Relaxed structures from a DFT study of interstitial H at the asymmetric 70° grain boundary (10 -6 -4 1)/(8 -6 -2 -9) in hcp Ru

They can include metastable forms and reference structures, such as a clean host or a free molecule. Learned potentials proposed many of the starting structures, and made any amorphous part.

The boundary with its guests taken out again (Ru236), relaxed in r2SCAN:
236
Lattice="9.7382 0 0.007 4.1066 10.3436 0.0103 1.8618 -5.058 32.1925" pbc="T T T"
Ru 10.279 10.178 0.027
Ru 6.544 8.134 0.322
Ru 3.91 8.487 0.29
Ru 9.914 6.444 0.541
Ru 2.799 6.115 0.569
Ru 8.797 4.07 0.798
Ru 6.177 4.414 0.778
Ru 2.449 2.377 1.019
Ru 5.062 2.043 1.079
Ru 1.318 0.011 1.343
Ru 8.415 0.346 1.313
Ru 8.787 8.667 1.613
Ru 11.403 8.318 1.674
Ru 7.657 6.282 1.924
Ru 5.03 6.625 1.887
Ru 3.935 4.25 2.137
Ru 11.056 4.585 2.091
Ru 9.94 2.192 2.389
Ru 7.308 2.549 2.404
Ru 6.167 0.194 2.702
Ru 3.553 0.506 2.662
Ru 3.913 8.855 2.923
Ru 6.504 8.492 2.984
Ru 9.933 6.801 3.242
Ru 12.533 6.493 3.276
Ru 8.821 4.405 3.435
Ru 6.181 4.758 3.484
Ru 5.058 2.385 3.74
Ru 2.451 2.701 3.715
Ru 8.393 0.699 3.945
Ru 1.336 0.347 4.004
Ru 8.846 9 4.228
Ru 11.422 8.708 4.413
Ru 7.618 6.651 4.538
Ru 5.021 7.044 4.637
Ru 3.937 4.628 4.747
Ru 11.018 4.889 4.75
Ru 9.966 2.521 4.976
Ru 7.295 2.911 5.073
Ru 3.575 0.812 5.367
Ru 6.171 0.504 5.488
Ru 8.768 4.874 5.96
Ru 12.254 6.792 5.997
Ru 9.733 7.277 5.991
Ru 6.958 8.705 5.99
Ru 6.142 5.236 6.224
Ru 5.002 2.847 6.252
Ru 8.629 0.197 6.428
Ru 2.347 2.882 6.494
Ru 1.362 0.334 6.587
Ru 4.391 8.417 6.68
Ru 3.67 4.98 7.168
Ru 9.49 2.484 7.34
Ru 10.786 4.953 7.438
Ru 11.326 8.768 7.378
Ru 6.968 1.918 7.662
Ru 7.721 6.888 7.797
Ru 4.753 -1.056 8
Ru 7.95 4.328 8.141
Ru 4.213 1.547 8.151
Ru 5.142 6.587 8.465
Ru 6.208 8.963 8.529
Ru 5.486 3.936 8.579
Ru 1.652 1.345 8.782
Ru 12.169 6.319 9
Ru 2.76 3.62 9.065
Ru 8.801 0.898 9.23
Ru 13.316 8.623 9.245
Ru 9.537 5.894 9.521
Ru 6.157 0.5 9.702
Ru 9.948 3.285 9.669
Ru 10.675 8.299 9.796
Ru 6.909 5.535 10.095
Ru 7.298 2.829 10.155
Ru 3.553 0.113 10.271
Ru 8.045 7.901 10.268
Ru 4.674 2.489 10.643
Ru 4.303 5.165 10.573
Ru 10.683 -0.208 10.81
Ru 5.43 7.549 10.879
Ru 11.443 4.813 11.145
Ru 11.816 2.151 11.23
Ru 8.048 -0.584 11.372
Ru 12.55 7.178 11.43
Ru 9.182 1.776 11.718
Ru 8.803 4.426 11.673
Ru 5.417 -0.947 11.903
Ru 9.921 6.802 11.956
Ru 6.543 1.407 12.234
Ru 6.178 4.042 12.206
Ru 2.818 -1.309 12.434
Ru 7.305 6.434 12.5
Ru 3.567 3.679 12.734
Ru 3.937 1.053 12.778
Ru 9.931 -1.669 12.994
Ru 4.682 6.063 13.026
Ru 11.05 0.688 13.312
Ru 10.67 3.311 13.272
Ru 7.31 -2.039 13.528
Ru 11.796 5.688 13.576
Ru 8.429 0.314 13.846
Ru 8.047 2.933 13.796
Ru 9.175 5.323 14.111
Ru 8.798 7.933 14.064
Ru 5.432 2.57 14.339
Ru 5.808 -0.049 14.379
Ru 6.552 4.953 14.645
Ru 6.173 7.568 14.599
Ru 3.186 -0.42 14.912
Ru 2.812 2.203 14.872
Ru 13.293 7.192 15.134
Ru 3.932 4.579 15.182
Ru 9.924 1.834 15.409
Ru 10.302 -0.778 15.455
Ru 11.047 4.212 15.716
Ru 10.669 6.827 15.673
Ru 7.305 1.468 15.949
Ru 7.682 -1.15 15.991
Ru 8.425 3.841 16.246
Ru 8.048 6.459 16.204
Ru 5.061 -1.519 16.522
Ru 4.683 1.097 16.479
Ru 5.427 6.086 16.74
Ru 5.805 3.475 16.786
Ru 11.798 0.729 17.013
Ru 2.436 -1.884 17.061
Ru 12.918 3.105 17.322
Ru 12.544 5.729 17.283
Ru 9.178 0.356 17.55
Ru 9.556 -2.259 17.595
Ru 9.922 5.358 17.816
Ru 10.298 2.738 17.856
Ru 6.931 -2.625 18.131
Ru 6.555 -0.014 18.083
Ru 7.3 4.995 18.349
Ru 7.683 2.376 18.398
Ru 3.933 -0.38 18.619
Ru 8.42 7.348 18.667
Ru 5.06 1.997 18.923
Ru 4.68 4.621 18.883
Ru 11.048 -0.755 19.168
Ru 5.798 6.978 19.201
Ru 11.792 4.256 19.417
Ru 12.163 1.63 19.461
Ru 8.425 -1.126 19.695
Ru 12.911 6.618 19.761
Ru 9.552 1.266 19.988
Ru 9.186 3.902 19.961
Ru 5.808 -1.493 20.239
Ru 10.312 6.256 20.291
Ru 6.927 0.882 20.522
Ru 6.547 3.533 20.477
Ru 3.179 -1.869 20.765
Ru 7.681 5.893 20.822
Ru 4.286 0.496 21.05
Ru 3.914 3.158 20.965
Ru 10.3 -2.24 21.316
Ru 5.047 5.517 21.385
Ru 11.427 0.143 21.622
Ru 11.056 2.819 21.551
Ru 7.684 -2.593 21.927
Ru 12.177 5.195 21.924
Ru 8.432 2.48 22.039
Ru 8.821 -0.227 22.1
Ru 5.055 -2.991 22.399
Ru 5.781 2.024 22.526
Ru 9.572 4.809 22.493
Ru 6.192 -0.586 22.674
Ru 2.413 -3.315 22.95
Ru 6.929 4.411 22.965
Ru 12.969 1.689 23.13
Ru 3.561 -1.01 23.195
Ru 14.077 3.964 23.413
Ru 10.243 1.373 23.616
Ru 9.521 -3.654 23.666
Ru 10.588 -1.278 23.73
Ru 11.516 3.762 24.043
Ru 7.78 0.981 24.054
Ru 10.977 6.365 24.195
Ru 8.009 -1.58 24.398
Ru 8.762 3.391 24.533
Ru 4.403 -3.46 24.817
Ru 4.944 0.356 24.757
Ru 6.239 2.825 24.854
Ru 12.06 0.328 25.027
Ru 11.338 -3.108 25.515
Ru 14.367 4.975 25.608
Ru 13.382 2.426 25.701
Ru 7.101 5.111 25.767
Ru 10.727 2.462 25.943
Ru 9.588 0.073 25.971
Ru 8.772 -3.396 26.205
Ru 5.996 -1.968 26.204
Ru 3.476 -1.484 26.198
Ru 6.961 0.434 26.235
Ru 9.558 4.805 26.707
Ru 12.155 4.497 26.827
Ru 8.435 2.398 27.122
Ru 5.763 2.788 27.219
Ru 4.711 0.419 27.444
Ru 11.793 0.681 27.448
Ru 10.709 -1.735 27.557
Ru 8.112 -1.343 27.657
Ru 4.308 -3.399 27.782
Ru 6.884 -3.692 27.967
Ru 14.393 4.961 28.191
Ru 7.336 4.609 28.25
Ru 13.279 2.607 28.48
Ru 10.672 2.923 28.454
Ru 9.549 0.551 28.711
Ru 6.908 0.904 28.76
Ru 3.197 -1.184 28.918
Ru 5.796 -1.492 28.953
Ru 9.225 -3.184 29.211
Ru 11.817 -3.547 29.271
Ru 12.177 4.803 29.533
Ru 9.563 5.114 29.493
Ru 8.422 2.759 29.791
Ru 5.789 3.116 29.806
Ru 4.674 0.724 30.104
Ru 11.795 1.059 30.058
Ru 10.7 -1.316 30.307
Ru 8.073 -0.973 30.271
Ru 4.327 -3.01 30.521
Ru 6.943 -3.359 30.582
Ru 7.314 4.962 30.882
Ru 14.411 5.298 30.852
Ru 10.668 3.266 31.115
Ru 13.281 2.932 31.176
Ru 9.553 0.894 31.417
Ru 6.933 1.238 31.397
Ru 12.931 -0.806 31.625
Ru 5.816 -1.135 31.654
Ru 11.819 -3.178 31.905
Ru 9.185 -2.825 31.873
Ru 5.451 -4.869 32.168
